Relaxed point defects in Li3In3SiTe4Se4 (P2)

Each is one defect in a periodic cell, named by the atoms that it adds and removes. Nearby atoms may have rearranged, and its site needn't be the most stable one. Unless it was free, the lattice is the bulk crystal's, which may come from another functional.

Si in place of one Li atom (In12Li11Se16Si5Te16, charge +3), relaxed in r2SCAN+rVV10:
60
Lattice="0.2017 0 12.6827 0.1008 11.319 6.3413 -12.1264 0 6.3387" pbc="T T T"
In -3.016 0.357 3.204
Te -1.321 1.809 4.812
Te -1.708 6.927 4.809
Se -4.427 3.954 5.001
Li 0.101 0.004 6.345
In 0.099 5.472 6.342
Si -2.947 2.926 6.408
In -6.058 5.516 6.366
Se -7.739 3.981 7.786
Se -1.503 3.996 7.821
Se -1.184 10.152 7.797
Te -10.707 1.655 7.856
Te -4.339 7.036 7.944
Te -4.545 1.77 7.986
In -8.908 0.041 9.514
In -3.019 0.043 9.512
Li -9.022 5.296 9.542
Li -2.902 5.295 9.48
In -5.967 8.621 9.512
Te -7.383 1.773 11.035
Te -1.491 7.092 11.011
Se -4.337 10.055 10.976
Te -7.592 7.037 11.082
Te -1.213 1.662 11.159
Se -10.422 3.998 11.201
Se -4.183 3.978 11.238
Si -8.977 2.93 12.615
Si 0.196 0.124 12.684
In -5.869 5.516 12.65
Li -8.932 8.804 12.721
Li -2.844 8.825 12.678
Li -5.804 11.303 12.695
Si -2.832 2.988 12.766
Se -7.497 3.957 14.019
Se -1.352 4.039 14.118
Te -10.607 1.817 14.213
Te -4.468 1.754 14.197
Te -10.223 6.928 14.212
Te -4.153 6.973 14.273
Se -7.322 9.979 14.271
Se -1.285 10.061 14.333
In -8.913 0.358 15.815
Li -8.862 5.133 15.825
In -11.775 8.488 15.829
Li -2.864 5.131 15.875
In -5.867 8.464 15.854
In 0.05 8.491 15.882
Te -7.576 6.97 17.432
Se -4.405 9.976 17.432
Se -10.441 10.061 17.377
Te -7.266 1.752 17.509
Se -10.372 4.042 17.585
Si -8.891 2.996 18.94
In -11.923 5.643 19.025
Li -8.881 8.822 19.029
Li -2.796 8.803 18.988
Li -5.922 11.302 19.007
Te -10.235 7.096 20.701
Se -7.389 10.056 20.727
Se -10.541 10.157 23.913

In in place of one Se atom (In13Li12Se15Si4Te16, charge +1), loosely relaxed in r2SCAN+rVV10:
60
Lattice="0.2017 0 12.6827 0.1008 11.319 6.3413 -12.1264 0 6.3387" pbc="T T T"
In -2.939 0.209 3.117
Se -4.323 3.985 4.902
Te -1.288 1.612 4.953
In -0.116 5.624 6.005
In -5.934 5.58 6.27
Li -5.966 0.004 6.361
Li -12.102 0.154 6.438
Si -2.926 2.976 6.401
Si -9.037 3.05 6.47
Se -1.487 4.109 7.719
Se -7.504 4.081 7.799
Te -4.53 1.782 7.909
Te -4.284 7.067 7.942
Se -1.297 10.076 7.971
Te -10.593 1.925 8.221
Li -8.775 5.488 9.376
In -8.879 0.056 9.535
In -2.898 0.226 9.532
Li -2.89 5.256 9.501
In -5.933 8.616 9.538
In -11 3.473 10.938
Se -4.377 10.108 11.03
Te -7.138 1.521 11.089
Te -1.237 1.791 11.139
Te -1.51 7.04 11.079
Te -7.592 7.077 11.143
Se -4.259 4.014 11.25
Si -8.891 2.7 12.445
Si -2.846 2.953 12.69
In -5.898 5.493 12.67
In 0.152 5.576 12.732
Li -9.084 8.763 12.706
Li -2.851 8.845 12.673
Se -7.611 3.953 13.905
Se -1.435 4.029 14.146
Te -10.425 6.848 14.13
Te -10.494 1.712 14.184
Te -4.207 7.016 14.239
Se -7.399 9.968 14.209
Te -4.432 1.766 14.259
Se -1.304 10.093 14.302
Li -8.989 5.077 15.741
In -11.932 8.492 15.779
In -5.879 8.556 15.814
In -8.937 0.194 15.922
Li -2.821 5.319 15.851
In 0.154 8.688 15.927
Te -7.545 6.942 17.348
Se -10.385 9.93 17.339
Se -4.369 10.06 17.341
Te -1.686 7.277 17.406
Te -7.333 1.759 17.599
Se -10.3 4.041 17.725
Li -8.833 8.727 19.057
Li -2.834 9.013 19.114
Li -11.763 11.147 19.099
Li -5.752 11.2 19.137
Te -10.314 7.051 20.736
Se -7.323 10.034 20.723
Se -10.399 10.104 23.809

In in place of one Se atom (In13Li12Se15Si4Te16, charge +3), loosely relaxed in r2SCAN+rVV10:
60
Lattice="0.2017 0 12.6827 0.1008 11.319 6.3413 -12.1264 0 6.3387" pbc="T T T"
In -3.009 0.01 3.086
Te -1.419 1.475 4.905
Se -4.38 3.938 4.895
In -0.089 5.555 6.037
In -5.962 5.537 6.293
Li -5.964 -0.001 6.373
Si -2.987 2.906 6.366
Se -1.42 3.956 7.64
Se -7.579 4.043 7.788
Se -1.316 9.978 7.907
Te -10.642 1.761 8.04
Te -4.55 1.782 7.958
Te -4.287 6.965 7.97
Li -2.784 5.157 9.478
Li -8.852 5.357 9.451
In -5.98 8.533 9.497
In -8.992 0.089 9.626
In -2.901 0.248 9.597
In -11.972 3.62 10.013
Te -7.301 1.929 11.013
Te -1.504 7.048 11.049
Se -4.454 10.005 11.028
Te -1.185 1.825 11.161
Te -7.619 7.011 11.164
Se -4.16 4.032 11.333
Li -2.755 8.945 12.647
Li -5.892 0.066 12.722
Li 0.189 0.056 12.711
In -5.736 5.636 12.652
Li -9.001 8.809 12.742
Si -2.773 2.917 12.764
Si -8.359 2.577 13.1
Te -10.346 6.788 14.065
Te -10.423 1.833 14.174
Se -1.439 4.246 14.189
Te -4.368 1.754 14.304
Se -7.261 4.085 14.261
Te -4.15 7.199 14.259
Se -7.409 10.084 14.326
Se -1.244 10.193 14.338
In -11.927 8.436 15.708
Li -8.992 5.133 15.855
Li -3.008 5.369 15.858
In -5.886 8.626 15.875
In 0.166 8.673 15.886
In -8.903 0.125 15.964
Te -7.524 6.96 17.376
Te -1.627 7.19 17.372
Se -10.411 9.867 17.356
Se -4.386 10.117 17.417
Te -7.322 1.75 17.566
Se -10.34 4.019 17.698
In -11.881 5.681 19.013
Si -8.859 3.016 19.097
Li -8.796 8.729 19.065
Li -2.884 8.891 19.088
Li -11.705 11.195 19.07
Se -7.293 10.074 20.678
Te -10.24 7.052 20.753
Se -10.38 10.052 23.793

In in place of one Se atom (In13Li12Se15Si4Te16, charge +5), relaxed in r2SCAN+rVV10:
60
Lattice="0.2017 0 12.6827 0.1008 11.319 6.3413 -12.1264 0 6.3387" pbc="T T T"
In -0.567 1.868 2.395
In -3.438 0.059 3.32
Se -4.366 4.059 4.913
Te -1.558 1.423 5.012
In -5.945 5.643 6.323
Li -6.021 0.04 6.413
Si -2.998 3.087 6.405
In -0.417 6.128 6.676
Te -10.235 1.259 7.602
Se -7.532 4.022 7.733
Se -1.393 4.008 7.759
Te -4.496 1.795 7.916
Te -4.259 7.071 8.001
Se -1.286 10.437 8.214
In -2.878 0.189 9.524
Li -8.871 5.115 9.536
Li -2.866 5.177 9.512
In -6.118 8.477 9.498
In -8.811 0.012 9.749
Te -7.355 2.081 10.991
Te -1.485 7.026 11.071
Te -1.235 1.767 11.152
Te -7.694 6.93 11.178
Se -4.619 9.837 11.19
Se -4.257 4.027 11.291
Li -5.959 0.089 12.65
Si -2.914 2.846 12.668
In -5.748 5.671 12.683
Li -8.88 8.918 12.692
Li -2.753 8.873 12.693
Li -11.788 0.009 12.86
Si -8.42 2.684 13.106
Se -1.477 4.072 14.093
Te -10.441 1.937 14.245
Te -4.537 1.797 14.292
Se -7.342 4.194 14.269
Te -4.042 7.085 14.299
Te -10.343 7.158 14.261
Se -1.215 10.129 14.299
Se -7.293 10.016 14.4
In -8.85 0.167 15.869
Li -9.059 5.249 15.865
In -5.75 8.55 15.911
Li -2.795 5.329 15.955
In -11.904 8.698 15.995
Te -7.178 1.768 17.411
Te -7.499 6.99 17.376
Te -1.606 7.333 17.398
Se -4.371 10.167 17.411
Se -10.334 3.918 17.612
Se -10.339 10.031 17.576
Li 0.218 11.081 18.758
Si -8.701 3.045 18.917
In -11.807 5.606 18.958
Li -8.795 8.64 19.134
Li -2.864 9.12 19.159
Se -7.285 10.055 20.618
Te -10.189 6.873 20.764
In -11.847 8.615 22.118
Se -10.261 9.982 23.651

In in place of one Se atom (In13Li12Se15Si4Te16, charge -1), relaxed in r2SCAN+rVV10:
60
Lattice="0.2017 0 12.6827 0.1008 11.319 6.3413 -12.1264 0 6.3387" pbc="T T T"
In -2.926 0.185 3.233
Te -1.336 1.729 4.911
Se -4.362 3.943 4.894
In 0.026 5.108 6.027
In -5.957 5.524 6.233
Si -3.006 2.9 6.432
Li -12.098 0.059 6.45
Se -7.538 4.064 7.747
Se -1.67 4.037 7.834
Te -4.639 1.706 7.929
Te -4.365 7.047 7.949
Se -1.362 10.039 7.999
Te -10.603 1.827 8.075
Li -8.65 5.934 8.85
In -8.908 0.121 9.521
Li -3.011 5.273 9.537
In -2.947 0.224 9.558
In -5.967 8.598 9.606
In -10.05 4.347 10.533
Te -7.62 6.951 11.127
Te -1.56 7.036 11.057
Se -4.404 10.065 11.097
Te -7.225 1.495 11.207
Te -1.242 1.746 11.163
Se -4.269 3.983 11.312
Si -8.905 2.931 12.554
Si -2.828 2.918 12.726
In 0.142 5.574 12.686
Li -2.833 8.833 12.723
Li -5.938 11.273 12.708
In -5.917 5.443 12.757
Li -9.089 8.648 12.754
Se -7.457 3.878 14.132
Se -1.409 4.027 14.149
Te -10.525 1.758 14.186
Te -10.478 6.78 14.177
Se -7.418 9.936 14.25
Te -4.395 1.694 14.279
Te -4.197 7.001 14.276
Se -1.319 10.097 14.371
Li -8.938 5.175 15.758
In -11.934 8.469 15.758
In -5.861 8.564 15.842
In -9.032 0.192 15.908
Li -2.784 5.29 15.901
In 0.097 8.61 16
Se -10.467 10.019 17.292
Te -7.552 6.994 17.384
Se -4.35 10.017 17.397
Te -7.344 1.714 17.55
Te -1.555 7.076 17.531
Se -10.29 4.059 17.682
Li -8.806 8.964 18.912
Si -8.861 2.987 19.101
Li -2.792 8.881 19.088
Li -11.859 11.241 19.074
Li -5.756 11.168 19.163
Te -10.406 7.348 20.455
Se -7.337 10.019 20.77
Se -10.391 10.019 23.832

In in place of one Se atom (In13Li12Se15Si4Te16, charge -3), relaxed in r2SCAN+rVV10:
60
Lattice="0.2017 0 12.6827 0.1008 11.319 6.3413 -12.1264 0 6.3387" pbc="T T T"
In -2.739 0.32 3.343
Te -1.091 2.046 4.848
Se -4.299 4.06 4.934
Si -2.84 3.074 6.424
In -5.92 5.581 6.362
Se -7.539 3.884 7.634
Te -10.582 1.552 7.732
Te -4.483 1.762 7.845
Se -1.621 4.255 7.889
Se -1.326 10.099 7.994
Te -4.673 7.176 8.204
Li -8.93 5.472 8.783
In -8.905 0.16 9.49
In -2.93 0.215 9.544
Li -3.132 5.383 9.505
In -6.427 8.648 10.236
In -10.443 4.01 10.599
Se -4.198 10.155 11.038
Te -1.227 1.744 11.13
Te -1.566 7.043 11.077
Te -7.292 1.589 11.203
Te -8.179 6.246 11.159
Se -4.271 3.987 11.32
In -11.929 5.428 12.542
Si -9.031 2.955 12.624
In 0.18 5.52 12.595
Li -8.891 8.558 12.599
Li -12.019 0.074 12.73
Si -2.82 2.919 12.712
In -6.106 5.298 12.746
Li -2.879 8.847 12.714
Li -5.77 11.241 12.655
Se -1.37 4.034 14.106
Te -4.322 6.955 14.172
Se -7.349 9.976 14.244
Te -4.302 1.679 14.296
Te -10.619 1.763 14.303
Se -7.498 3.706 14.253
Se -1.312 10.08 14.334
Te -10.368 7.036 14.364
In -8.984 0.097 15.751
Li -8.907 5.196 15.752
In -5.854 8.556 15.837
Li -2.757 5.371 15.858
In -11.97 8.614 15.882
In 0.121 8.572 15.932
Te -7.253 1.57 17.415
Te -7.513 6.965 17.392
Se -4.354 10.036 17.392
Se -10.469 10.151 17.379
Se -10.25 3.997 17.579
Te -1.565 7.171 17.559
Si -8.804 2.829 18.923
Li -8.829 8.931 18.894
Li -5.814 11.207 19.172
Li -2.919 8.841 19.27
Te -10.379 7.241 20.423
Se -7.357 9.917 20.68
Se -10.3 9.902 23.725
Li -11.811 11.176 25.264

In in place of one Se atom (In13Li12Se15Si4Te16, charge +2, atomic moments summing to 0.6 μB), loosely relaxed in r2SCAN+rVV10:
60
Lattice="0.2017 0 12.6827 0.1008 11.319 6.3413 -12.1264 0 6.3387" pbc="T T T"
In -3.086 0.041 3.046
Te -1.415 1.481 4.849
Se -4.336 3.964 4.879
Te -1.321 6.845 4.896
Li -5.976 0.05 6.344
Si -2.908 2.955 6.346
In -5.917 5.526 6.312
Se -1.364 4.017 7.607
Se -7.564 3.984 7.712
Te -10.654 1.654 7.808
Te -4.47 1.778 7.921
Se -1.375 9.987 7.892
Te -4.235 6.932 7.999
Li -2.758 5.094 9.523
In -5.977 8.524 9.45
In -9.054 0.18 9.629
In -2.845 0.217 9.578
Li -8.801 5.012 9.643
In -11.93 3.509 9.761
Se -4.468 9.995 11.023
Te -7.747 2.158 11.12
Te -7.647 7.017 11.116
Te -1.488 7.044 11.063
Te -1.236 1.895 11.155
Se -4.272 4.089 11.365
In -11.487 5.099 12.472
Li -6.016 0.227 12.582
Si -2.868 2.951 12.745
Li -8.901 8.884 12.746
Li -2.804 8.879 12.678
In -5.93 5.597 12.78
Si -9.234 3.185 12.912
Se -1.482 4.282 14.143
Se -7.575 4.065 14.222
Te -10.199 6.948 14.231
Te -4.469 1.8 14.288
Te -4.21 7.149 14.312
Te -10.687 1.737 14.369
Se -1.228 9.999 14.429
Se -7.359 10.18 14.406
In -11.955 8.49 15.721
In -8.886 0.177 15.831
In -5.832 8.698 15.931
Li -8.858 5.332 15.981
Li -2.867 5.468 15.972
Te -7.273 1.769 17.447
Se -10.455 9.925 17.372
Te -7.446 7.075 17.492
Se -4.308 10.145 17.486
Se -10.31 4.051 17.617
Li 0.192 11.282 18.904
Si -8.827 2.996 18.98
In -11.831 5.681 19
Li -2.746 8.687 18.976
Li -8.865 8.765 19.111
Li -11.813 11.174 19.121
Se -7.253 10.081 20.612
Te -10.11 6.889 20.788
In -11.806 8.535 22.286
Se -10.286 10.071 23.765

In in place of one Se atom (In13Li12Se15Si4Te16, charge +4, atomic moments summing to 0.6 μB), loosely relaxed in r2SCAN+rVV10:
60
Lattice="0.2017 0 12.6827 0.1008 11.319 6.3413 -12.1264 0 6.3387" pbc="T T T"
In -0.77 1.906 2.162
In -3.263 0.043 3.34
Te -1.495 1.544 5.018
Se -4.377 4.026 4.986
In -5.97 5.622 6.348
Li -6.013 0.05 6.422
Si -3.017 3.005 6.468
In -0.447 6.062 6.696
Te -10.268 1.335 7.597
Se -7.549 4.01 7.744
Se -1.444 3.988 7.835
Te -4.543 1.77 8.01
Te -4.279 7.05 8.007
Se -1.373 10.139 8.132
Li -8.896 5.132 9.519
In -6.077 8.524 9.509
In -2.871 0.189 9.577
Li -2.878 5.229 9.556
In -8.874 0.051 9.694
Te -7.345 2.038 10.999
Te -1.452 7.047 11.086
Te -1.22 1.79 11.198
Te -7.689 6.958 11.155
Se -4.584 9.884 11.185
Se -4.309 4.03 11.255
Li -5.883 0.139 12.712
Si -2.889 2.97 12.663
In -5.753 5.691 12.668
Li -8.906 8.915 12.693
Li -2.763 8.871 12.715
Si -8.414 2.658 13.1
Se -1.508 4.318 14.002
Te -10.438 1.904 14.23
Te -10.325 7.077 14.228
Te -4.413 1.836 14.336
Se -7.311 4.165 14.251
Te -4.082 7.096 14.331
Se -1.22 10.125 14.337
Se -7.312 10.015 14.396
In -8.841 0.172 15.901
Li -9.003 5.231 15.856
In -11.902 8.642 15.934
In -5.776 8.58 15.926
Li -2.868 5.263 15.952
Te -7.119 1.781 17.372
Te -7.507 6.998 17.394
Te -1.58 7.228 17.362
Se -10.369 10.025 17.521
Se -4.365 10.146 17.455
Se -10.285 3.927 17.6
Si -8.677 2.993 18.91
In -11.741 5.641 18.928
Li 0.211 11.08 18.865
Li -8.787 8.716 19.101
Li -2.855 8.983 19.123
Li -11.743 11.316 19.157
Se -7.263 10.088 20.626
Te -10.138 6.936 20.731
In -11.84 8.6 22.133
Se -10.292 10.005 23.673

In in place of one Te atom (In13Li12Se16Si4Te15, charge +1), relaxed in r2SCAN+rVV10:
60
Lattice="0.2017 0 12.6827 0.1008 11.319 6.3413 -12.1264 0 6.3387" pbc="T T T"
In -3.076 0.208 3.163
Te -1.386 1.742 4.773
Se -4.389 4.026 4.985
Si -2.967 2.891 6.362
In -6.026 5.538 6.392
In -0.056 5.549 6.427
Se -1.476 3.884 7.804
Se -7.657 3.992 7.799
Te -10.577 1.65 7.859
Te -4.563 1.737 7.929
Te -4.288 6.98 7.984
Se -1.387 10.07 8.002
Li -9.971 4.282 8.849
In -2.912 0.19 9.547
Li -2.819 5.195 9.477
In -8.938 0.161 9.603
In 0.124 8.663 9.587
In -5.849 8.187 9.98
Te -1.278 1.777 11.14
Te -1.51 7.035 11.11
Se -4.356 10.025 11.14
Te -7.246 1.721 11.155
Se -4.246 4.066 11.198
Se -10.462 4.043 11.3
In -8.968 6.624 11.256
In -5.679 6.111 12.111
Si -8.823 3.032 12.604
Li 0.115 0.01 12.652
Li -11.92 0.138 12.718
Si -2.88 2.976 12.675
Li -5.873 11.307 12.704
Li -2.747 8.894 12.783
Li -9.334 9.18 13.056
Se -7.491 4.599 13.595
Se -1.413 4.012 14.099
Te -4.505 1.809 14.235
Te -10.306 1.834 14.266
Te -4.164 7.06 14.28
Se -7.359 10.023 14.343
Te -10.382 6.983 14.365
Se -1.173 10.142 14.356
Li -8.758 5.071 15.803
Li -2.875 5.173 15.816
In -8.781 0.089 15.873
In -5.828 8.55 15.89
In 0.219 8.576 15.877
Te -7.169 1.762 17.418
Te -7.533 6.978 17.419
Te -1.481 7.01 17.419
Se -4.348 10.053 17.43
Se -10.394 10.033 17.466
Se -10.246 3.986 17.61
Si -8.781 2.887 18.983
In -11.921 5.508 18.99
Li -8.805 8.727 19.142
Li -2.787 8.828 19.076
Li -5.844 11.145 19.23
Te -10.213 6.912 20.731
Se -7.186 9.671 20.986
Se -10.358 10.056 23.734

In in place of one Te atom (In13Li12Se16Si4Te15, charge +3), loosely relaxed in r2SCAN+rVV10:
60
Lattice="0.2017 0 12.6827 0.1008 11.319 6.3413 -12.1264 0 6.3387" pbc="T T T"
In -2.934 0.324 3.308
Te -1.329 1.916 4.86
Se -4.387 4.077 4.986
Li -6.059 0.126 6.336
In -6.118 5.529 6.341
Li 0.072 11.165 6.276
Li 0.094 0.056 6.366
Si -2.992 2.997 6.433
In -0.054 5.673 6.465
Te -10.556 1.585 7.757
Se -7.703 3.984 7.754
Te -4.553 1.752 7.95
Se -1.551 4.068 7.862
Te -4.398 6.948 8.039
Se -1.462 10.128 8.023
Li -10.098 4.203 8.821
In -5.758 8.979 9.171
In -2.881 0.127 9.48
In -8.894 0.169 9.522
Li -2.824 5.337 9.623
Te -1.059 1.616 10.983
Te -7.341 1.929 11.053
Te -1.395 7.096 11.082
Se -4.477 10.137 11.057
Se -4.128 3.898 11.219
Se -10.405 4.28 11.308
In -8.436 6.459 11.37
Li -5.963 0.079 12.542
Si -2.574 2.838 12.514
Si -9.002 2.97 12.605
Li -2.91 8.75 12.633
Li -9.121 9.215 12.877
In -5.196 4.577 13.484
Se -7.755 4.581 13.727
Se -1.284 3.982 14.009
Te -4.311 1.778 14.106
Te -10.573 1.883 14.217
Se -1.303 9.979 14.238
Te -10.309 7.129 14.265
Se -7.25 10.022 14.343
Te -4.056 6.897 14.378
In -8.954 0.285 15.837
In 0.22 8.551 15.791
Li -8.923 5.245 15.893
In -5.78 8.494 15.894
In -11.949 8.753 15.867
Li -2.57 5.099 15.959
Te -7.18 1.837 17.3
Te -7.562 7.035 17.413
Se -4.317 10.039 17.407
Se -10.396 10.142 17.418
Te -1.465 7.096 17.453
Se -10.287 3.985 17.558
Si -8.795 2.9 18.91
In -11.816 5.583 18.973
Li -8.958 8.733 19.041
Li -2.811 8.818 19.102
Se -7.387 10.138 20.549
Te -10.13 6.896 20.773
Se -10.3 10 23.628

In in place of one Te atom (In13Li12Se16Si4Te15, charge +5), loosely relaxed in r2SCAN+rVV10:
60
Lattice="0.2017 0 12.6827 0.1008 11.319 6.3413 -12.1264 0 6.3387" pbc="T T T"
In -3.104 0.085 3.018
In -0.578 3.858 3.719
Te -1.522 6.582 4.523
Te -1.474 1.509 4.935
Se -4.359 3.922 5.002
In -5.86 5.628 6.336
Si -3.005 2.898 6.498
In 0.055 5.649 6.648
Se -7.533 3.909 7.625
Se -1.45 3.878 7.846
Se -1.305 10.066 7.915
Te -4.545 1.663 8.012
Te -4.168 6.994 7.983
Li -8.83 5.177 9.387
In -5.937 8.594 9.41
Li -2.866 5.128 9.513
In 0.138 8.583 9.501
In -2.891 0.042 9.568
Te -7.362 1.899 10.913
Te -7.603 7.026 10.955
Te -1.475 6.96 11.029
Se -4.431 10.027 11.002
Te -1.231 1.675 11.144
Se -4.238 4.002 11.273
Se -10.349 4.313 11.28
Li -5.866 0.143 12.606
Si -2.855 2.833 12.636
Si -8.943 2.901 12.605
In -5.891 5.606 12.583
Li -8.956 8.771 12.567
Li -2.766 8.85 12.58
Li -5.875 11.294 12.717
Se -7.565 4.08 13.959
Se -1.439 4.217 13.99
Te -4.175 7.105 14.149
Te -10.543 1.821 14.189
Te -4.459 1.875 14.29
Se -7.434 9.965 14.304
Te -10.21 7.076 14.351
Se -1.261 9.922 14.369
Li -3.411 4.98 15.538
In -8.876 0.129 15.667
Li -9.107 4.961 15.783
In -5.841 8.482 15.828
In -8.638 11.114 16.214
Te -7.068 1.666 17.21
Te -7.495 6.805 17.317
Se -4.376 9.955 17.424
Se -10.488 9.977 17.49
Se -10.415 3.645 17.706
Si -8.361 3.303 18.457
In -11.733 5.661 18.905
Li -8.743 8.672 18.956
Li -2.777 8.809 19.022
Li -11.816 11.221 19.232
Se -7.212 10.042 20.489
Te -10.05 6.957 20.615
In -11.775 8.49 22.16
Se -10.282 10.043 23.647
Li -11.78 11.255 25.284

In in place of one Te atom (In13Li12Se16Si4Te15, charge -1), loosely relaxed in r2SCAN+rVV10:
60
Lattice="0.2017 0 12.6827 0.1008 11.319 6.3413 -12.1264 0 6.3387" pbc="T T T"
In -2.986 0.155 3.188
Te -1.318 1.706 4.787
Se -4.351 4.033 4.916
Li -6.1 0.019 6.339
Si -2.927 2.933 6.314
In -6.045 5.474 6.388
In -11.336 1.585 7.696
Se -7.706 3.985 7.735
Se -1.479 4.01 7.723
Te -4.553 1.773 7.853
Te -4.301 6.972 7.974
Se -1.482 9.866 8.037
In -9.279 0.445 9.405
In -2.925 0.222 9.482
Li -2.848 5.207 9.502
In -5.922 8.582 9.547
Li -8.893 5.234 9.558
Te -1.209 1.76 11.043
Te -7.568 7.027 11.146
Te -1.528 7.035 11.079
Se -4.439 10.073 11.096
Te -7.348 1.679 11.164
Se -10.332 3.99 11.246
Se -4.198 4.005 11.293
Si -8.889 2.895 12.679
Si -2.758 2.912 12.685
In -11.961 5.518 12.655
In -5.858 5.492 12.717
Li -2.855 8.814 12.707
Li -8.878 8.9 12.734
Se -7.514 4.02 14.128
Se -1.288 4.013 14.084
Te -10.534 1.739 14.217
Te -4.37 1.742 14.228
Te -10.299 7.07 14.244
Te -4.166 7 14.321
Se -1.265 10.044 14.336
Se -7.399 10.15 14.392
Li -2.744 5.2 15.842
Li -8.84 5.366 15.812
In -5.868 8.648 15.816
In -8.889 0.221 15.864
In -11.905 8.588 15.932
Te -1.373 7.008 17.419
Te -7.448 7.054 17.442
Se -4.284 10.055 17.386
Te -7.366 1.796 17.527
Se -10.272 4.187 17.473
Se -10.399 9.984 17.473
Li -0.167 10.943 18.765
In -11.863 5.595 18.941
Li -2.828 8.718 19.016
Li -11.876 11.253 19.032
Li -5.789 11.291 19.043
Si -9.104 2.932 19.072
Li -8.834 8.785 19.065
Te -10.177 6.98 20.676
Se -7.26 10.032 20.699
In -11.833 8.588 22.193
Se -10.333 10.065 23.764

In in place of one Te atom (In13Li12Se16Si4Te15, charge -3), relaxed in r2SCAN+rVV10:
60
Lattice="0.2017 0 12.6827 0.1008 11.319 6.3413 -12.1264 0 6.3387" pbc="T T T"
In -2.912 0.248 3.151
Te -1.303 1.696 4.898
Se -4.3 4.103 5.035
Li -6.116 0.069 6.3
Li -11.669 0.256 6.367
Si -2.935 2.96 6.364
In -6.156 4.992 7.124
Se -8.799 3.476 7.817
Se -1.466 3.984 7.829
Te -4.056 7.183 7.838
Te -4.576 1.773 7.908
Se -1.136 10.259 7.955
In -11.372 2.223 8.501
In -9.305 0.223 9.095
In -5.721 8.577 9.433
In -2.98 0.168 9.526
Li -9.067 5.258 9.515
Li -2.88 5.362 9.458
Te -7.465 1.622 11.045
Te -7.485 7.016 10.975
Te -1.52 7.137 11.04
Se -4.395 10.169 11.048
Te -1.277 1.658 11.158
Se -4.264 4.003 11.182
Se -10.392 4.067 11.306
Li -5.89 0.034 12.629
Si -8.92 2.861 12.618
Si -2.842 2.96 12.631
In -5.875 5.494 12.652
Li -8.815 8.817 12.655
Li -2.885 8.859 12.692
In -12.01 5.553 12.775
Se -7.55 4.025 14.048
Se -1.464 4.2 13.982
Te -10.503 1.669 14.195
Te -4.409 1.806 14.246
Te -4.157 6.969 14.266
Te -10.265 7.085 14.292
Se -7.261 9.967 14.336
Se -1.288 10.045 14.345
In -8.753 0.13 15.746
Li -2.8 5.212 15.906
Li -8.831 5.302 15.922
In -5.898 8.428 15.929
In -11.885 8.694 15.908
Se -10.562 4.072 17.285
Te -1.337 7.035 17.423
Se -4.305 9.976 17.406
Te -7.438 1.832 17.451
Se -10.333 9.975 17.486
Te -7.269 6.744 17.584
Si -9.657 2.424 18.76
In -11.856 5.625 18.86
Li -8.693 8.653 18.881
Li -2.534 8.99 19.025
Li -11.847 11.186 19.032
Te -10.182 7.031 20.587
Se -7.17 9.95 20.584
In -11.814 8.603 22.175
Se -10.242 10.047 23.68

In in place of one Te atom (In13Li12Se16Si4Te15, charge +2, atomic moments summing to 0.6 μB), loosely relaxed in r2SCAN+rVV10:
60
Lattice="0.2017 0 12.6827 0.1008 11.319 6.3413 -12.1264 0 6.3387" pbc="T T T"
In -3.041 0.205 3.379
Te -1.353 1.865 4.815
Se -4.354 4.095 4.985
Li 0.091 11.139 6.276
Li -5.954 0.082 6.351
Si -2.949 3 6.411
In -6.044 5.562 6.384
In -0.015 5.692 6.449
Te -10.521 1.567 7.749
Se -7.676 3.977 7.734
Se -1.506 4.074 7.838
Te -4.527 1.798 7.954
Se -1.462 10.15 8.038
Te -4.497 7.048 8.111
Li -10.021 4.214 8.775
In -2.879 0.143 9.473
Li -2.893 5.362 9.505
In -8.875 0.171 9.555
In -6.291 8.515 9.719
Te -1.042 1.6 10.998
In -8.715 6.8 11.038
Te -7.306 1.911 11.078
Te -1.421 7.065 11.065
Se -4.513 10.006 11.09
Se -4.072 3.921 11.243
Se -10.447 4.266 11.24
Si -2.557 2.824 12.538
Si -8.973 3.061 12.549
Li -5.953 0.013 12.624
Li -2.908 8.757 12.649
Li -11.985 0.122 12.713
Li -9.136 9.328 12.931
In -5.203 4.551 13.499
Se -7.75 4.764 13.545
Se -1.245 3.963 14.022
Te -4.307 1.773 14.121
Te -10.495 1.957 14.209
Se -1.278 10.017 14.225
Te -10.298 7.178 14.262
Te -4.045 6.876 14.387
Se -7.221 10.038 14.367
In -8.887 0.241 15.723
Li -8.847 5.198 15.822
In 0.187 8.561 15.796
In -5.777 8.467 15.906
In -11.97 8.746 15.872
Li -2.537 5.134 15.969
Te -7.16 1.758 17.311
Te -7.549 6.994 17.414
Se -4.31 10.046 17.39
Se -10.402 10.139 17.421
Se -10.237 3.97 17.534
Te -1.482 7.141 17.503
Si -8.754 2.875 18.894
In -11.825 5.538 18.916
Li -8.896 8.785 19.035
Li -2.899 8.859 19.196
Se -7.311 10.042 20.587
Te -10.163 6.926 20.721
Se -10.266 9.996 23.586
